Relaxed structures: Pnma IrGe(001) on F-43m GaP(100)

3 cells of IrGe(001) on 4 of GaP(100), with [100] along [001]; the film is strained by +2.0% and −2.2% in the plane and +0.1% along its normal. The learned potential PET-MAD placed the film on the substrate, for up to three pairs of terminations. DFT then relaxed up to 6 Å on each side of the interface, with the rest of the substrate held and the rest of the film rigid, and the same atoms of each slab alone.

The interface (28 Ga, 24 Ge, 24 Ir and 28 P atoms), relaxed in r2SCAN+rVV10:
104
Lattice="3.8427 3.8427 0 -7.6854 7.6854 0 0 0 44.8" pbc="T T F"
P -1.919 3.831 6.751
P -5.761 7.674 6.751
Ga -3.376 3.841 8.444
Ga -0.467 3.842 8.448
Ga -7.219 7.684 8.444
Ga -4.31 7.685 8.448
P 0.002 1.92 9.726
P -3.841 5.763 9.726
P 0 5.765 9.726
P -3.843 9.608 9.726
Ga 1.923 1.947 11.106
Ga 1.922 5.737 11.104
Ga -1.92 5.79 11.106
Ga -1.92 9.58 11.104
P -1.922 3.842 12.448
P -5.765 7.684 12.448
P 1.921 3.842 12.475
P -1.922 7.685 12.475
Ga 0 0 13.815
Ga -3.843 3.843 13.815
Ga 0 3.843 13.815
Ga -3.843 7.685 13.815
P 0 1.921 15.173
P -3.843 5.764 15.173
P 0 5.764 15.173
P -3.843 9.607 15.173
Ga -1.921 1.921 16.532
Ga 1.921 1.921 16.532
Ga -5.764 5.764 16.532
Ga -1.921 5.764 16.532
P -1.921 3.843 17.89
P 1.921 3.843 17.89
P -5.764 7.685 17.89
P -1.921 7.685 17.89
Ga 0 0 19.249
Ga -3.843 3.843 19.249
Ga 0 3.843 19.249
Ga -3.843 7.685 19.249
P -0.083 1.939 20.575
P -3.802 5.767 20.612
P -0.048 5.773 20.636
P -3.846 9.585 20.604
Ga 1.84 1.919 21.865
Ga -1.879 9.528 21.938
Ga 1.867 5.813 21.993
Ga -1.936 5.843 22.085
P 1.891 3.812 23.246
P -5.893 7.66 23.176
P -2.005 3.874 23.427
P -1.827 7.761 23.496
Ga -3.988 8.032 24.431
Ga -0.019 3.666 24.576
Ga -3.924 11.196 24.635
Ga -3.649 3.993 25.22
P 0.447 1.7 25.831
P -4.167 6.301 25.983
Ge -4.15 9.479 26.636
Ge 0.732 4.412 26.8
Ge -1.888 6.658 26.93
Ir 3.152 4.248 27.282
Ir 0.562 6.817 27.511
Ir -1.844 9.203 27.509
Ir 1.398 2.158 27.885
Ir -3.933 7.421 28.116
Ir -1.244 4.715 28.151
Ge -1.218 2.311 28.808
Ge -6.383 7.434 28.793
Ge -3.695 4.936 28.918
Ge 2.439 3.393 29.79
Ge -0.089 5.964 29.895
Ge -2.664 8.561 29.902
Ir 0.011 3.477 30.623
Ir -5.138 8.624 30.606
Ir -2.532 6.109 30.663
Ir 1.943 5.405 31.137
Ir -3.234 10.59 31.129
Ir -0.62 8.018 31.185
Ge 0.559 1.503 31.954
Ge -2.002 4.065 31.954
Ge -4.564 6.627 31.954
Ge 0.735 4.257 32.964
Ge -1.827 6.819 32.964
Ge -4.388 9.381 32.964
Ir 3.208 4.163 33.775
Ir 0.646 6.724 33.775
Ir -1.916 9.286 33.775
Ir 1.284 2.241 34.294
Ir -1.278 4.803 34.294
Ir -3.84 7.365 34.294
Ge -1.162 2.356 35.087
Ge -3.724 4.918 35.087
Ge -6.286 7.479 35.087
Ge 2.468 3.419 36.098
Ge -0.094 5.981 36.098
Ge -2.656 8.543 36.098
Ir 0.045 3.556 36.903
Ir -2.517 6.118 36.903
Ir -5.078 8.68 36.903
Ir 1.944 5.457 37.342
Ir -0.618 8.019 37.342
Ir -3.18 10.581 37.342
Ge 0.525 1.478 38.029
Ge -2.037 4.039 38.029
Ge -4.599 6.601 38.029

The strained slab of Pnma IrGe(001) alone (24 Ge and 24 Ir atoms), relaxed in r2SCAN+rVV10:
48
Lattice="3.8427 3.8427 0 -7.6854 7.6854 0 0 0 25.6" pbc="T T F"
Ge -4.308 9.55 7.215
Ge 0.728 4.268 7.43
Ge -1.923 6.869 7.457
Ir 3.121 4.196 8.023
Ir 0.534 6.713 8.047
Ir -1.972 9.277 8.025
Ir 1.28 2.11 8.441
Ir -4.072 7.461 8.439
Ir -1.379 4.763 8.475
Ge -3.777 4.973 9.25
Ge -1.209 2.379 9.257
Ge -6.409 7.444 9.306
Ge 2.378 3.422 10.278
Ge -0.166 6 10.3
Ge -2.744 8.544 10.279
Ir -0.059 3.552 11.071
Ir -2.613 6.105 11.072
Ir -5.181 8.667 11.083
Ir 1.874 5.464 11.58
Ir -0.702 8.039 11.581
Ir -3.259 10.593 11.583
Ge 0.488 1.527 12.398
Ge -2.074 4.089 12.398
Ge -4.636 6.651 12.398
Ge 0.664 4.281 13.408
Ge -1.898 6.842 13.408
Ge -4.46 9.404 13.408
Ir 3.136 4.186 14.218
Ir 0.574 6.748 14.218
Ir -1.987 9.31 14.218
Ir 1.212 2.265 14.738
Ir -1.349 4.827 14.738
Ir -3.911 7.389 14.738
Ge -1.234 2.379 15.53
Ge -3.796 4.941 15.53
Ge -6.358 7.503 15.53
Ge 2.396 3.442 16.542
Ge -0.166 6.004 16.542
Ge -2.728 8.566 16.542
Ir -0.027 3.58 17.347
Ir -2.588 6.141 17.347
Ir -5.15 8.703 17.347
Ir 1.872 5.481 17.785
Ir -0.69 8.043 17.785
Ir -3.252 10.605 17.785
Ge 0.453 1.501 18.473
Ge -2.109 4.063 18.473
Ge -4.671 6.625 18.473

The interface (28 Ga, 24 Ge, 24 Ir and 28 P atoms), relaxed in r2SCAN+rVV10:
104
Lattice="3.8427 3.8427 0 -7.6854 7.6854 0 0 0 43.2" pbc="T T F"
Ga 1.922 1.923 6.703
Ga -1.921 5.766 6.703
P -1.916 3.591 6.834
P 1.925 4.096 6.833
P -5.759 7.434 6.834
P -1.918 7.939 6.833
Ga -3.838 3.842 8.28
Ga 0.003 3.841 8.281
Ga -7.681 7.685 8.28
Ga -3.84 7.684 8.281
P 0.007 1.92 9.665
P -3.836 5.762 9.665
P -0.002 5.763 9.664
P -3.845 9.605 9.664
Ga -1.92 1.922 11.013
Ga -5.763 5.765 11.013
Ga -1.917 5.763 11.02
Ga -5.759 9.606 11.02
P -1.921 3.843 12.373
P 1.921 3.843 12.373
P -5.764 7.685 12.373
P -1.921 7.685 12.373
Ga 0 0 13.732
Ga -3.843 3.843 13.732
Ga 0 3.843 13.732
Ga -3.843 7.685 13.732
P 0 1.921 15.091
P -3.843 5.764 15.091
P 0 5.764 15.091
P -3.843 9.607 15.091
Ga -1.921 1.921 16.449
Ga 1.921 1.921 16.449
Ga -5.764 5.764 16.449
Ga -1.921 5.764 16.449
P -1.921 3.843 17.808
P 1.921 3.843 17.808
P -5.764 7.685 17.808
P -1.921 7.685 17.808
Ga 0.012 3.803 19.129
Ga -3.865 3.87 19.168
Ga -3.833 7.698 19.184
Ga -3.842 11.503 19.194
P -0.013 5.73 20.418
P 0.041 1.915 20.53
P -3.892 5.796 20.561
P -3.804 9.588 20.61
Ga -1.954 1.974 21.759
Ga -1.904 5.683 21.8
Ga -5.739 9.522 21.954
Ga -5.759 5.871 22.073
P 1.848 3.905 23.076
P -1.74 7.564 23.133
P -2.256 3.786 23.204
P -5.819 7.812 23.594
Ga -0.179 4.112 24.114
Ga -3.671 7.369 24.408
Ge 2.352 4.697 25.231
Ge -0.519 7.26 25.161
Ge -3.02 9.776 25.582
Ir -1.906 3.255 25.713
Ir -6.832 8.398 25.925
Ir -4.397 5.72 26.171
Ir 0.079 5.138 26.339
Ir 2.593 2.696 26.571
Ir -2.465 7.623 26.688
Ge 0.115 2.724 27.24
Ge -2.265 5.192 27.291
Ge -4.893 7.88 27.343
Ge 1.277 6.329 28.201
Ge 0.006 0.011 28.314
Ge -1.28 8.871 28.481
Ir 1.359 3.911 29.076
Ir -1.15 6.428 29.107
Ir -3.731 9.047 29.123
Ir -0.568 2.006 29.598
Ir -3.037 4.486 29.603
Ir -5.667 7.122 29.63
Ge -0.626 4.445 30.421
Ge -3.188 7.007 30.421
Ge -5.749 9.569 30.421
Ge 2.128 4.621 31.432
Ge -0.434 7.183 31.432
Ge -2.996 9.745 31.432
Ir -1.809 3.251 32.242
Ir -4.371 5.813 32.242
Ir -6.933 8.375 32.242
Ir 0.112 5.17 32.762
Ir -2.45 7.732 32.762
Ir -5.011 10.294 32.762
Ge 0.227 2.724 33.554
Ge -2.335 5.285 33.554
Ge -4.897 7.847 33.554
Ge 1.29 6.354 34.565
Ge -1.272 8.915 34.565
Ge -3.834 11.477 34.565
Ir 1.427 3.931 35.371
Ir -1.135 6.493 35.371
Ir -3.697 9.055 35.371
Ir -0.514 1.987 35.809
Ir -3.076 4.549 35.809
Ir -5.638 7.111 35.809
Ge -0.652 4.411 36.496
Ge -3.213 6.972 36.496
Ge -5.775 9.534 36.496
